Relaxed point defects in LaTmO3 (Pnma)

Each is one defect in a periodic cell, named by the atoms that it adds and removes. Nearby atoms may have rearranged, and its site needn't be the most stable one. Unless it was free, the lattice is the bulk crystal's, which may come from another functional.

O in place of one Tm atom (La16O49Tm15, charge -4, atomic moments summing to 0.9 μB), loosely relaxed in r2SCAN:
80
Lattice="0 0 11.656 -6.0173 -8.3924 5.828 6.0173 -8.3924 5.828" pbc="T T T"
La -0.104 -2.283 2.775
O 1.236 -3.859 4.042
O -1.785 -3.688 4.664
O -0.244 -6.329 5.138
Tm -0.01 -0.053 5.664
La -2.71 -6.376 5.84
La 3.352 -6.45 5.758
Tm 0.012 -4.208 5.861
O 0.267 -2.124 6.557
O -3.951 -7.961 6.907
O 1.825 -7.93 6.985
O 1.866 -4.785 6.963
O 4.52 -7.367 7.408
O -1.223 -4.926 7.534
O -1.072 -8.056 7.671
O -2.757 -10.534 7.934
O 3.422 -10.439 8.1
La 0.388 -6.425 8.547
Tm -2.975 -4.248 8.688
La -0.289 -10.398 8.777
Tm -2.996 -8.443 8.763
Tm 3.182 -8.351 8.812
La -0.336 -1.876 8.938
O 5.446 -8.412 8.967
O -3.347 -6.356 9.416
O 2.684 -6.236 9.523
O 1.172 -8.857 9.799
O 1.194 -3.539 9.818
O 1.249 -11.923 9.868
O -4.548 -9.277 10.073
O -1.771 -11.96 10.388
O -1.745 -9.041 10.471
O -1.843 -3.702 10.484
O -0.417 -14.472 10.833
O -0.354 -6.321 10.793
O 3.833 -8.688 10.953
La -3.286 -10.569 11.549
La 2.694 -10.544 11.532
Tm 0.051 -4.27 11.523
Tm -0.008 -12.534 11.59
Tm -0.001 -8.366 11.6
La -2.734 -6.227 11.699
La 3.343 -6.379 11.783
O 0.34 -10.439 12.345
O 0.309 -2.259 12.251
O 1.839 -13.162 12.713
O -4.187 -7.824 12.658
O 1.701 -7.777 12.826
O 1.758 -4.841 12.807
O -1.231 -7.687 13.281
O -1.152 -4.685 13.381
O -1.077 -12.869 13.488
O 4.898 -8.003 13.466
O 3.268 -10.567 13.807
O -2.659 -10.448 13.844
La 0.283 -14.664 14.322
Tm -2.971 -8.355 14.43
Tm 2.931 -8.476 14.492
La 0.33 -6.26 14.454
Tm -3.01 -12.569 14.593
La -0.306 -10.604 14.63
O 2.744 -6.355 15.121
O -3.304 -6.249 15.186
O -4.8 -8.802 15.477
O 1.184 -12.131 15.636
O 1.123 -8.954 15.641
O -1.795 -11.914 16.317
O 4.003 -8.977 16.257
O -1.862 -8.746 16.301
O -0.274 -14.687 16.729
La -3.555 -10.142 17.324
Tm -0.015 -12.605 17.449
La 2.794 -10.484 17.442
Tm 0.016 -8.441 17.437
O 0.356 -10.513 18.142
O 1.911 -12.99 18.529
O -1.171 -13.258 19.195
Tm -2.943 -12.606 20.302
La 0.268 -14.883 20.419
Tm 3.018 -12.564 20.372

La in place of one O atom (La17O47Tm16, charge +1), loosely relaxed in r2SCAN:
80
Lattice="0 0 11.656 -6.0173 -8.3924 5.828 6.0173 -8.3924 5.828" pbc="T T T"
La -0.318 -2.276 3.032
O 1.162 -3.773 4.085
O -1.81 -3.603 4.659
O -0.383 -6.292 5.075
Tm -0.001 -0.042 5.841
Tm -0.059 -8.312 5.888
La -2.855 -6.292 5.919
La 3.343 -6.29 5.873
Tm -0.06 -4.273 5.89
O 0.312 -2.157 6.607
O -4.365 -7.798 7.032
O 1.849 -7.841 6.971
O 1.844 -4.744 6.973
O -1.529 -7.803 7.433
O -1.55 -4.765 7.42
O 4.772 -7.824 7.474
O -2.685 -10.567 7.966
O 3.325 -10.52 7.996
Tm -3.275 -8.662 8.638
Tm 3.138 -8.49 8.701
Tm 2.969 -12.565 8.797
La 1.071 -6.3 8.799
La -0.301 -10.41 8.863
La -0.306 -2.188 8.861
La -1.605 -6.286 9.307
O 3.242 -6.295 9.463
O 1.207 -11.94 9.921
O 1.301 -8.863 9.913
O 1.303 -3.733 9.915
O -4.849 -9.163 9.963
O 4.293 -9.011 10.45
O -1.811 -8.867 10.393
O -1.811 -3.728 10.385
O -1.821 -11.976 10.478
O -0.304 -14.69 10.882
O -0.19 -6.296 11.186
La 2.714 -10.407 11.508
Tm -0.023 -12.547 11.639
La -3.338 -10.515 11.565
Tm -0.024 -0.044 11.632
Tm -0.008 -8.406 11.668
Tm -0.009 -4.186 11.666
La 3.376 -6.291 11.844
La -2.841 -6.293 12.06
O 0.328 -10.485 12.392
O 0.314 -2.11 12.389
O -4.24 -7.897 12.849
O 1.846 -7.879 12.778
O 1.834 -4.712 12.79
O 1.63 -13.214 12.881
O -1.252 -13.169 13.301
O 4.795 -7.825 13.392
O -1.207 -7.889 13.463
O -1.216 -4.712 13.455
O -2.689 -10.461 13.821
O 3.333 -10.409 13.791
La 0.098 -14.692 14.486
Tm -2.882 -12.492 14.529
Tm 2.731 -12.315 14.461
La 0.302 -6.297 14.485
Tm -3.052 -8.417 14.625
Tm 3.003 -8.378 14.571
Tm 3.002 -4.209 14.572
La -0.323 -10.305 14.692
O -3.377 -6.297 15.193
O 2.757 -6.294 15.239
O -4.813 -9.053 15.743
O 1.156 -8.801 15.734
O 1.171 -11.803 15.797
O -1.723 -11.963 16.275
O -1.82 -8.977 16.326
O 4.194 -9.014 16.303
O -0.237 -14.684 16.863
La -3.308 -10.573 17.337
La 2.683 -10.474 17.396
Tm -0.003 -12.542 17.495
O 0.312 -10.425 18.263
O 1.773 -13.081 18.681
O -1.222 -13.146 19.221
La 0.227 -14.68 20.288

La in place of one O atom (La17O47Tm16, charge +3), loosely relaxed in r2SCAN:
80
Lattice="0 0 11.656 -6.0173 -8.3924 5.828 6.0173 -8.3924 5.828" pbc="T T T"
La -0.323 -2.286 3.015
O 1.148 -3.801 4.069
O -1.856 -3.667 4.743
O -0.373 -6.294 5.181
La -2.789 -6.291 5.84
Tm -0.005 -0.017 5.813
Tm -0.041 -8.37 5.868
La 3.397 -6.295 5.875
Tm -0.041 -4.22 5.872
O 0.339 -2.135 6.58
O 1.873 -7.852 6.957
O -4.236 -7.804 7.001
O 1.87 -4.739 6.961
O 4.821 -7.841 7.515
O -1.263 -7.814 7.684
O -1.267 -4.779 7.682
O -2.691 -10.585 7.944
O 3.322 -10.526 8.016
La 0.889 -6.299 8.507
Tm -3.256 -8.739 8.627
Tm 3.138 -8.475 8.702
Tm 2.95 -12.549 8.822
La -0.263 -10.417 8.827
La -0.261 -2.169 8.828
La -1.823 -6.293 9.373
O 3.006 -6.295 9.375
O 1.21 -11.906 9.934
O -4.856 -9.175 9.921
O 1.237 -8.834 9.861
O 1.238 -3.751 9.866
O -1.907 -8.685 10.434
O -1.907 -3.905 10.433
O -1.798 -11.947 10.473
O 4.263 -8.997 10.456
O -0.279 -14.685 10.92
O -0.189 -6.295 10.937
La 2.683 -10.379 11.485
Tm 0.001 -12.54 11.642
La -3.321 -10.488 11.583
Tm 0.002 -0.046 11.642
Tm -0.005 -8.365 11.676
Tm -0.005 -4.224 11.676
La 3.312 -6.295 11.771
La -2.809 -6.296 12.207
O 0.3 -10.452 12.373
O 0.298 -2.137 12.371
O 1.778 -13.177 12.833
O 1.807 -7.845 12.797
O 1.8 -4.746 12.804
O -4.282 -7.88 12.896
O -1.199 -13.137 13.343
O 4.779 -7.822 13.36
O -1.212 -7.845 13.47
O -1.214 -4.743 13.469
O -2.698 -10.454 13.843
O 3.331 -10.396 13.771
La 0.133 -14.685 14.482
Tm -2.883 -12.506 14.53
Tm 2.761 -12.24 14.457
Tm -3.066 -8.431 14.649
Tm 3.017 -8.364 14.567
La 0.331 -6.295 14.562
Tm 3.017 -4.226 14.568
La -0.328 -10.307 14.674
O -3.355 -6.294 15.201
O 2.784 -6.295 15.271
O 1.143 -8.785 15.717
O 1.165 -11.803 15.753
O -4.809 -9.071 15.758
O -1.753 -11.984 16.282
O 4.217 -9.034 16.304
O -1.855 -8.927 16.396
O -0.307 -14.686 16.787
La -3.334 -10.598 17.314
La 2.699 -10.49 17.414
Tm -0.005 -12.572 17.471
O 0.339 -10.454 18.236
O 1.732 -13.103 18.73
O -1.241 -13.16 19.186
La 0.188 -14.686 20.275

La in place of one O atom (La17O47Tm16, charge +5), loosely relaxed in r2SCAN:
80
Lattice="0 0 11.656 -6.0173 -8.3924 5.828 6.0173 -8.3924 5.828" pbc="T T T"
La -0.311 -2.235 3.035
O 1.151 -3.795 4.068
O -1.862 -3.633 4.794
O -0.39 -6.295 5.223
Tm -0.044 -8.388 5.864
La -2.796 -6.294 5.864
La 3.359 -6.293 5.875
Tm -0.046 -4.201 5.865
O 0.376 -2.12 6.531
O 1.807 -7.812 6.988
O 1.805 -4.775 6.99
O -4.282 -7.737 7.118
O 4.743 -7.813 7.465
O -1.331 -4.845 7.749
O -1.329 -7.739 7.753
O -2.601 -10.657 7.855
O 3.315 -10.51 8.045
Tm -3.175 -8.856 8.532
La 0.773 -6.295 8.471
Tm 3.09 -8.442 8.693
La -0.185 -10.513 8.776
La -0.19 -2.084 8.783
Tm 2.98 -12.513 8.872
O 2.904 -6.296 9.387
La -2.071 -6.283 9.487
O -4.798 -9.077 9.879
O 1.186 -8.858 9.856
O 1.191 -3.734 9.86
O 1.231 -11.94 9.969
O -1.766 -11.89 10.432
O 4.28 -8.915 10.432
O -2.026 -8.537 10.473
O -2.011 -4.03 10.456
O -0.359 -6.294 10.844
O -0.267 -14.687 10.941
La 2.682 -10.293 11.436
Tm -0.015 -12.528 11.646
La -3.303 -10.437 11.598
Tm -5.986 -8.381 11.625
Tm -0.014 -0.061 11.647
Tm -0.016 -8.361 11.668
Tm -0.016 -4.227 11.671
La 3.353 -6.291 11.767
O 0.299 -10.442 12.391
O 0.295 -2.147 12.391
La -2.731 -6.305 12.474
O 1.813 -7.829 12.748
O 1.81 -4.756 12.756
O 1.734 -13.246 12.945
O -4.256 -7.929 12.935
O -1.274 -13.17 13.292
O 4.803 -7.784 13.341
O -1.178 -7.849 13.508
O -1.181 -4.745 13.503
O 3.416 -10.316 13.673
O -2.699 -10.472 13.873
Tm 2.838 -12.116 14.349
La 0.085 -14.687 14.364
Tm -2.927 -12.539 14.522
Tm 3.032 -8.35 14.553
La 0.365 -6.294 14.614
Tm 3.031 -4.236 14.556
La -0.313 -10.351 14.693
Tm -3.041 -8.474 14.707
O -3.28 -6.297 15.144
O 2.787 -6.294 15.257
O 1.222 -11.908 15.702
O 1.151 -8.792 15.721
O -4.786 -9.052 15.802
O -1.732 -12.065 16.256
O 4.248 -9.09 16.262
O -1.862 -8.959 16.455
O -0.07 -14.688 16.705
La -3.332 -10.691 17.272
Tm 0.036 -12.603 17.449
La 2.72 -10.547 17.426
O 0.379 -10.471 18.182
O 1.763 -13.062 18.76
O -1.212 -13.186 19.169
La 0.205 -14.684 20.304

La in place of one O atom (La17O47Tm16, charge -1), loosely relaxed in r2SCAN:
80
Lattice="0 0 11.656 -6.0173 -8.3924 5.828 6.0173 -8.3924 5.828" pbc="T T T"
Tm 2.996 -4.201 2.939
La -0.304 -2.251 2.932
O 1.175 -3.678 4.098
O -1.782 -3.6 4.655
O -0.348 -6.294 5.149
Tm -0.045 -8.385 5.87
La 3.362 -6.297 5.886
Tm -0.041 -4.204 5.869
La -2.746 -6.29 6.039
O 0.299 -2.137 6.594
O -4.052 -8.182 6.659
O 1.924 -7.889 6.896
O 1.92 -4.706 6.902
O 4.927 -7.97 7.599
O -1.198 -7.833 7.667
O -1.195 -4.743 7.667
O 3.348 -10.552 7.985
O -2.736 -10.534 8.018
Tm -3.284 -8.54 8.63
La 0.857 -6.298 8.587
Tm 3.093 -8.524 8.69
Tm 2.972 -12.601 8.813
La -0.353 -10.376 8.868
La -0.349 -2.226 8.865
O 3.191 -6.297 9.244
La -1.712 -6.291 9.606
O 1.144 -11.944 9.828
O 1.26 -8.908 9.844
O 1.263 -3.686 9.847
O -4.93 -9.024 9.906
O -1.892 -3.745 10.446
O -1.837 -11.986 10.521
O 4.179 -8.941 10.505
O -1.897 -8.839 10.452
O 0.753 -6.293 10.928
O -0.306 -14.689 10.979
La -3.331 -10.455 11.548
La 2.635 -10.473 11.546
Tm 0.001 -12.531 11.612
Tm -0.009 -8.248 11.596
Tm -0.016 -4.342 11.597
Tm 0.003 -0.061 11.609
Tm 5.912 -8.469 11.715
La 3.086 -6.289 11.699
La -3.074 -6.296 11.984
O 0.245 -10.406 12.274
O 0.252 -2.188 12.283
O 1.964 -12.793 12.487
O -4.325 -7.928 12.907
O 1.783 -7.896 12.885
O 1.786 -4.68 12.879
O -1.092 -13.023 13.425
O -1.187 -7.864 13.469
O 4.781 -7.854 13.465
O -1.193 -4.742 13.463
O -2.673 -10.431 13.814
O 3.289 -10.44 13.838
Tm -2.922 -12.461 14.516
Tm 2.73 -12.433 14.459
La 0.264 -6.301 14.519
La -0.31 -10.325 14.584
Tm -3.051 -8.383 14.646
Tm 3 -8.387 14.592
La -0.079 -14.693 14.693
O -3.41 -6.296 15.289
O 2.728 -6.293 15.316
O 1.092 -11.935 15.736
O -4.872 -9.05 15.66
O 1.166 -8.894 15.747
O -1.841 -12.049 16.336
O -1.787 -8.994 16.317
O 4.176 -8.995 16.354
O -0.29 -14.686 16.961
La -3.386 -10.518 17.378
La 2.684 -10.524 17.378
Tm -0.102 -12.511 17.538
O 0.297 -10.451 18.252
O 1.691 -13.055 18.735
O -1.229 -13.107 19.298
La 0.185 -14.682 20.302

La in place of one O atom (La17O47Tm16, charge -3), loosely relaxed in r2SCAN:
80
Lattice="0 0 11.656 -6.0173 -8.3924 5.828 6.0173 -8.3924 5.828" pbc="T T T"
La -0.326 -2.213 3.02
O 1.195 -3.726 4.089
O -1.741 -3.63 4.522
O -0.385 -6.354 5.149
Tm -0.038 -4.242 5.8
Tm -0.013 -8.411 5.881
La 3.343 -6.242 5.937
La -2.811 -6.366 5.98
O 0.235 -2.144 6.431
O -4.057 -8.268 6.797
O 1.836 -7.804 6.928
O 1.846 -4.682 6.913
O 4.722 -7.808 7.465
O -1.134 -4.776 7.564
O -1.104 -7.914 7.759
O 3.289 -10.495 8.046
O -2.701 -10.456 8.163
O -3.653 -6.154 8.334
Tm 2.997 -8.394 8.688
Tm 2.953 -4.153 8.743
Tm -3.027 -12.549 8.788
Tm -3.06 -8.214 8.847
La 0.276 -6.249 8.766
La -0.279 -2.056 8.757
La -0.375 -10.343 8.91
O 2.81 -6.28 9.356
O 1.148 -11.902 9.789
O 1.074 -3.787 9.821
O -4.807 -9.058 9.877
O 1.246 -8.878 9.927
O -1.78 -3.408 10.143
O 4.323 -8.933 10.337
O -1.796 -12.018 10.533
O -1.79 -8.89 10.649
O -0.155 -14.651 11.079
O -0.012 -6.334 11.071
La 2.774 -10.533 11.332
Tm 0.067 -12.523 11.621
La -3.391 -10.492 11.581
Tm -0.286 -4.203 11.604
Tm 0.156 -8.433 11.75
La 3.196 -6.12 11.713
O 2.149 -12.717 12.225
La -2.375 -6.843 12.19
O 0.062 -2.13 12.308
O 0.377 -10.484 12.426
O 1.803 -4.495 12.774
O 1.839 -7.676 12.855
O -4.267 -8.207 12.952
O -1.195 -13.041 13.401
O 4.826 -7.879 13.385
O 3.361 -10.355 13.619
O -1.008 -4.719 13.646
O -0.939 -8.13 13.725
O -2.714 -10.512 13.871
Tm 3.046 -12.408 14.168
Tm 3.016 -8.385 14.505
La 0.006 -14.688 14.581
La 0.358 -6.277 14.561
La -0.365 -10.462 14.659
Tm -3.029 -8.493 14.744
O -3.312 -6.363 15.256
O 2.735 -6.281 15.32
O -4.809 -9.056 15.778
O 1.242 -8.991 15.772
O 4.305 -8.817 16.201
O -1.948 -12.105 16.411
O -1.807 -9.093 16.449
La 2.175 -13.614 16.598
O -0.419 -14.621 16.887
Tm 0.026 -16.728 17.443
La 2.829 -10.33 17.367
Tm -6.004 -8.406 17.487
La -3.462 -10.536 17.576
Tm -0.192 -12.441 17.687
O 0.336 -10.444 18.317
O 1.368 -13.38 18.956
O -1.375 -13.226 19.268
Tm 2.943 -12.635 20.23
La 0.208 -14.753 20.33

La in place of one O atom (La17O47Tm16, charge +2, atomic moments summing to 0.8 μB), loosely relaxed in r2SCAN:
80
Lattice="0 0 11.656 -6.0173 -8.3924 5.828 6.0173 -8.3924 5.828" pbc="T T T"
La -0.323 -2.28 3.021
O 1.155 -3.791 4.062
O -1.842 -3.638 4.718
O -0.369 -6.294 5.124
Tm -0.002 -0.023 5.82
Tm -0.042 -8.353 5.865
La -2.784 -6.294 5.882
La 3.378 -6.295 5.87
Tm -0.042 -4.237 5.867
O 0.333 -2.144 6.578
O -4.267 -7.805 6.998
O 1.869 -7.846 6.955
O 1.858 -4.755 6.968
O 4.815 -7.836 7.511
O -1.332 -7.808 7.59
O -1.352 -4.773 7.577
O -2.668 -10.582 7.948
O 3.321 -10.523 8.012
Tm -3.254 -8.706 8.635
La 0.893 -6.311 8.606
Tm 3.138 -8.475 8.697
Tm 2.951 -12.553 8.825
La -0.285 -10.407 8.831
La -0.286 -2.187 8.834
La -1.744 -6.269 9.379
O 3.037 -6.298 9.399
O 1.205 -11.902 9.932
O -4.855 -9.166 9.93
O 1.24 -8.815 9.858
O 1.246 -3.77 9.87
O -1.859 -8.807 10.424
O -1.852 -3.77 10.408
O -1.809 -11.977 10.483
O 4.266 -8.991 10.455
O -0.29 -14.687 10.91
O -0.209 -6.297 11.114
La 2.695 -10.38 11.495
Tm -0.002 -12.546 11.643
La -3.321 -10.501 11.574
Tm -0.002 -0.042 11.639
Tm -0.013 -8.386 11.672
Tm -0.013 -4.205 11.671
La 3.329 -6.291 11.783
La -2.817 -6.303 12.181
O 0.321 -10.471 12.391
O 0.308 -2.122 12.388
O 1.737 -13.191 12.836
O 1.829 -7.868 12.779
O 1.821 -4.718 12.791
O -4.277 -7.884 12.896
O -1.207 -13.149 13.339
O 4.784 -7.81 13.363
O -1.216 -7.877 13.481
O -1.222 -4.724 13.473
O -2.701 -10.462 13.84
O 3.357 -10.393 13.767
La 0.15 -14.689 14.482
Tm -2.887 -12.512 14.527
Tm 2.743 -12.259 14.456
La 0.32 -6.297 14.522
Tm 3.017 -8.367 14.561
Tm 3.017 -4.22 14.565
La -0.335 -10.309 14.68
Tm -3.071 -8.432 14.657
O -3.36 -6.297 15.209
O 2.773 -6.294 15.252
O 1.146 -8.788 15.706
O 1.162 -11.798 15.765
O -4.816 -9.083 15.757
O -1.753 -11.991 16.284
O 4.204 -9.003 16.31
O -1.848 -8.95 16.381
O -0.291 -14.686 16.799
La -3.326 -10.6 17.33
La 2.7 -10.474 17.405
Tm 0 -12.566 17.475
O 0.333 -10.445 18.235
O 1.738 -13.105 18.726
O -1.231 -13.159 19.194
La 0.198 -14.684 20.279

La in place of one O atom (La17O47Tm16, charge +4, atomic moments summing to 0.5 μB), relaxed in r2SCAN:
80
Lattice="0 0 11.656 -6.0173 -8.3924 5.828 6.0173 -8.3924 5.828" pbc="T T T"
La -0.319 -2.262 3.029
O 1.147 -3.796 4.07
O -1.862 -3.653 4.764
O -0.382 -6.294 5.199
La -2.796 -6.292 5.836
Tm -0.045 -8.378 5.869
La 3.387 -6.297 5.872
Tm -0.046 -4.211 5.871
O 0.354 -2.128 6.562
O 1.842 -7.827 6.976
O 1.84 -4.763 6.979
O -4.26 -7.763 7.059
O 4.792 -7.821 7.496
O -1.29 -7.787 7.704
O -1.294 -4.802 7.702
O -2.657 -10.62 7.904
O 3.321 -10.518 8.024
La 0.85 -6.297 8.494
Tm -3.218 -8.799 8.58
Tm 3.124 -8.461 8.696
Tm 2.958 -12.529 8.841
La -0.232 -10.451 8.81
La -0.231 -2.132 8.81
La -1.9 -6.29 9.407
O 2.953 -6.295 9.378
O -4.829 -9.128 9.906
O 1.217 -8.835 9.859
O 1.218 -3.75 9.862
O 1.218 -11.914 9.951
O 4.272 -8.97 10.442
O -1.946 -8.636 10.438
O -1.944 -3.95 10.433
O -1.787 -11.928 10.461
O -0.268 -14.686 10.923
O -0.273 -6.295 10.917
La 2.68 -10.338 11.46
Tm -0.005 -12.538 11.646
La -3.312 -10.464 11.585
Tm -6.009 -8.395 11.636
Tm -0.003 -0.05 11.647
Tm -0.008 -8.369 11.679
Tm -0.008 -4.219 11.677
La 3.333 -6.294 11.772
La -2.76 -6.301 12.332
O 0.299 -10.451 12.385
O 0.299 -2.138 12.385
O 1.809 -7.841 12.778
O 1.802 -4.75 12.786
O 1.754 -13.219 12.889
O -4.269 -7.898 12.908
O -1.228 -13.16 13.323
O 4.787 -7.806 13.354
O -1.206 -7.841 13.483
O -1.208 -4.747 13.48
O 3.362 -10.358 13.727
O -2.697 -10.462 13.852
La 0.13 -14.686 14.434
Tm 2.799 -12.177 14.404
Tm -2.896 -12.521 14.524
Tm 3.022 -8.355 14.565
La 0.343 -6.294 14.585
Tm 3.022 -4.233 14.565
La -0.322 -10.33 14.688
Tm -3.059 -8.453 14.671
O -3.321 -6.295 15.166
O 2.779 -6.295 15.267
O 1.19 -11.855 15.734
O 1.144 -8.791 15.72
O -4.798 -9.066 15.779
O -1.742 -12.011 16.268
O 4.228 -9.054 16.293
O -1.86 -8.939 16.419
O -0.246 -14.687 16.757
La -3.333 -10.64 17.29
La 2.708 -10.519 17.415
Tm 0.009 -12.586 17.464
O 0.354 -10.461 18.218
O 1.747 -13.087 18.738
O -1.233 -13.173 19.18
La 0.198 -14.685 20.283

La in place of one O atom (La17O47Tm16, charge -2, atomic moments summing to 0.6 μB), loosely relaxed in r2SCAN:
80
Lattice="0 0 11.656 -6.0173 -8.3924 5.828 6.0173 -8.3924 5.828" pbc="T T T"
Tm 2.984 -4.162 2.958
La -0.326 -2.162 3.016
O 1.176 -3.697 4.068
O -1.736 -3.61 4.52
O -0.388 -6.34 5.134
Tm -0.038 -4.235 5.796
Tm -0.017 -8.397 5.871
La 3.342 -6.24 5.927
La -2.808 -6.377 5.994
O 0.24 -2.136 6.442
O -4.048 -8.264 6.789
O 1.84 -7.809 6.921
O 1.847 -4.679 6.903
O 4.735 -7.838 7.474
O -1.134 -4.765 7.575
O -1.111 -7.895 7.744
O 3.295 -10.508 8.031
O -2.712 -10.456 8.167
O -3.678 -6.173 8.4
Tm 2.99 -8.404 8.685
La 0.295 -6.255 8.747
Tm 2.959 -4.153 8.734
Tm -3.048 -8.239 8.831
La -0.278 -2.082 8.774
La -0.373 -10.357 8.909
O 2.839 -6.286 9.349
O 1.151 -11.904 9.806
O 1.084 -3.796 9.814
O -4.826 -8.975 9.877
O 1.245 -8.894 9.918
O -1.79 -3.452 10.204
O 4.305 -8.921 10.352
O -1.802 -12.027 10.535
O -1.799 -8.896 10.652
O 0.003 -6.351 11.043
O -0.163 -14.66 11.054
La 2.767 -10.518 11.359
Tm 0.068 -12.533 11.623
La -3.383 -10.501 11.579
Tm -0.221 -4.222 11.6
Tm 0.162 -8.441 11.738
La 3.211 -6.144 11.712
O 2.153 -12.726 12.242
La -2.346 -6.873 12.194
O 0.093 -2.14 12.319
O 0.38 -10.491 12.428
O 1.843 -7.692 12.847
O 1.788 -4.534 12.781
O -4.287 -8.155 12.972
O -1.198 -13.06 13.392
O 4.803 -7.834 13.385
O -1.117 -4.805 13.543
O 3.371 -10.36 13.641
O -0.933 -8.134 13.732
O -2.71 -10.506 13.858
Tm 3.037 -12.404 14.17
Tm 3.016 -8.378 14.512
La 0.353 -6.276 14.548
La -0.03 -14.693 14.582
La -0.362 -10.448 14.658
Tm -3.038 -8.492 14.749
O -3.322 -6.359 15.279
O 2.717 -6.278 15.317
O -4.81 -9.081 15.777
O 1.242 -8.987 15.773
O 4.284 -8.835 16.222
O -1.945 -12.101 16.397
O -1.81 -9.086 16.448
La 2.196 -13.596 16.606
O -0.366 -14.622 16.891
La 2.805 -10.325 17.364
Tm 0.006 -16.744 17.474
Tm -5.999 -8.409 17.476
La -3.447 -10.526 17.57
Tm -0.208 -12.418 17.673
O 0.318 -10.434 18.305
O 1.421 -13.299 18.927
O -1.363 -13.2 19.264
La 0.231 -14.731 20.306
Tm 2.945 -12.631 20.308

La in place of one O atom (La17O47Tm16, charge -4, atomic moments summing to 0.6 μB), loosely relaxed in r2SCAN:
80
Lattice="0 0 11.656 -6.0173 -8.3924 5.828 6.0173 -8.3924 5.828" pbc="T T T"
La -0.312 -2.219 3.018
O 1.216 -3.736 4.117
O -1.7 -3.589 4.483
O -0.386 -6.359 5.156
Tm -0.063 -4.236 5.806
Tm -0.01 -8.423 5.892
La -2.796 -6.407 5.998
La 3.343 -6.201 5.952
O 0.23 -2.14 6.439
O -4.082 -8.297 6.827
O 1.831 -7.783 6.935
O 1.792 -4.683 6.943
O 4.724 -7.778 7.456
O -1.159 -4.783 7.56
O -1.119 -7.908 7.757
O 3.288 -10.481 8.061
O -2.696 -10.47 8.162
O -3.637 -6.165 8.332
Tm 3.008 -8.373 8.682
Tm -3.019 -12.556 8.793
La 0.261 -6.245 8.753
Tm 2.927 -4.149 8.754
La -0.297 -2.059 8.757
Tm -3.071 -8.229 8.862
La -0.375 -10.36 8.955
O 2.78 -6.274 9.378
O 1.153 -11.912 9.787
O 1.056 -3.771 9.835
O -4.782 -9.117 9.901
O 1.251 -8.864 9.922
O -1.796 -3.423 10.108
O 4.337 -8.905 10.334
O -1.78 -12.039 10.545
O -1.783 -8.919 10.645
O -0.114 -14.661 11.073
O -0.041 -6.332 11.062
La 2.781 -10.519 11.294
La -3.392 -10.522 11.587
Tm -0.319 -4.21 11.604
Tm 0.114 -12.543 11.672
La 3.219 -6.121 11.72
Tm 0.005 -0.012 11.66
Tm 0.157 -8.425 11.75
O 2.253 -12.728 12.118
La -2.394 -6.88 12.177
O 0.032 -2.137 12.297
O 0.411 -10.481 12.373
O 1.808 -4.491 12.779
O 1.83 -7.661 12.86
O -4.293 -8.205 12.995
O -1.346 -13.109 13.318
O 4.814 -7.851 13.363
O 3.336 -10.341 13.601
O -0.932 -8.142 13.725
O -0.976 -4.702 13.667
O -2.693 -10.52 13.874
Tm 2.976 -12.395 14.131
Tm 3.022 -8.373 14.501
La 0.012 -14.61 14.562
La 0.357 -6.287 14.568
La -0.303 -10.499 14.653
Tm -3.009 -8.51 14.752
O -3.284 -6.367 15.239
O 2.735 -6.281 15.317
O -4.798 -9.07 15.792
O 1.24 -8.969 15.765
O 4.312 -8.836 16.183
O -1.96 -12.12 16.417
O -1.823 -9.086 16.488
La 2.191 -13.581 16.603
O -0.413 -14.589 16.89
Tm 0.05 -16.699 17.425
La 2.822 -10.346 17.367
La -3.485 -10.546 17.579
Tm -0.201 -12.408 17.701
O 0.343 -10.43 18.364
O 1.367 -13.351 18.952
O -1.367 -13.231 19.281
Tm 2.962 -12.637 20.221
La 0.232 -14.751 20.327

Tm in place of one O atom (La16O47Tm17, charge +1, atomic moments summing to 1.8 μB), loosely relaxed in r2SCAN:
80
Lattice="0 0 11.656 -6.0173 -8.3924 5.828 6.0173 -8.3924 5.828" pbc="T T T"
Tm 2.997 -4.195 2.923
La -0.326 -2.213 3.007
O 1.185 -3.676 4.092
O -1.807 -3.637 4.687
O -0.34 -6.293 5.15
Tm -0.04 -8.366 5.865
La 3.385 -6.309 5.865
Tm -0.026 -4.22 5.852
La -2.764 -6.287 5.967
O 0.326 -2.139 6.571
O -4.131 -8.053 6.77
O 1.9 -7.855 6.937
O 1.901 -4.752 6.94
O 4.871 -7.893 7.565
O -1.21 -7.776 7.695
O -1.206 -4.753 7.683
O -2.692 -10.537 7.984
O 3.315 -10.53 8.002
La 0.85 -6.305 8.521
Tm -3.22 -8.574 8.633
Tm 3.113 -8.486 8.724
Tm 2.954 -12.582 8.811
La -0.315 -10.378 8.848
La -0.31 -2.264 8.843
Tm -1.616 -6.239 9.336
O 3.03 -6.31 9.394
O 1.155 -11.915 9.859
O -4.903 -8.982 9.876
O 1.233 -8.815 9.871
O 1.247 -3.811 9.874
O -1.861 -8.8 10.432
O -1.837 -3.794 10.393
O -1.826 -11.972 10.493
O 4.239 -9.016 10.479
O -0.29 -14.688 10.932
O -0.375 -6.299 11.119
La 2.667 -10.487 11.533
Tm -0.013 -12.542 11.625
La -3.313 -10.46 11.567
Tm -0.005 -0.056 11.612
Tm -0.024 -8.373 11.661
Tm 5.977 -8.446 11.688
Tm -0.03 -4.228 11.672
La 3.316 -6.273 11.795
La -2.803 -6.32 12.112
O 0.26 -10.452 12.357
O 0.243 -2.143 12.352
O 1.916 -12.878 12.559
O 1.782 -7.809 12.817
O 1.793 -4.735 12.816
O -4.28 -7.914 12.879
O -1.129 -13.14 13.402
O 4.749 -7.771 13.37
O -1.207 -7.903 13.505
O -1.216 -4.732 13.489
O -2.698 -10.472 13.838
O 3.335 -10.421 13.804
Tm -2.886 -12.521 14.545
Tm 2.759 -12.375 14.454
La 0.298 -6.314 14.509
La 0.117 -14.733 14.586
Tm 3.004 -8.38 14.561
La -0.334 -10.34 14.663
Tm -3.08 -8.417 14.658
O -3.403 -6.305 15.267
O 2.74 -6.285 15.278
O 1.141 -11.908 15.738
O -4.853 -9.117 15.706
O 1.158 -8.845 15.727
O -1.787 -11.998 16.321
O 4.174 -8.987 16.324
O -1.822 -8.967 16.366
O -0.287 -14.685 16.839
La -3.357 -10.534 17.369
La 2.709 -10.504 17.388
Tm -0.022 -12.534 17.504
O 0.332 -10.446 18.233
O 1.733 -13.109 18.709
O -1.249 -13.149 19.214
La 0.217 -14.666 20.279
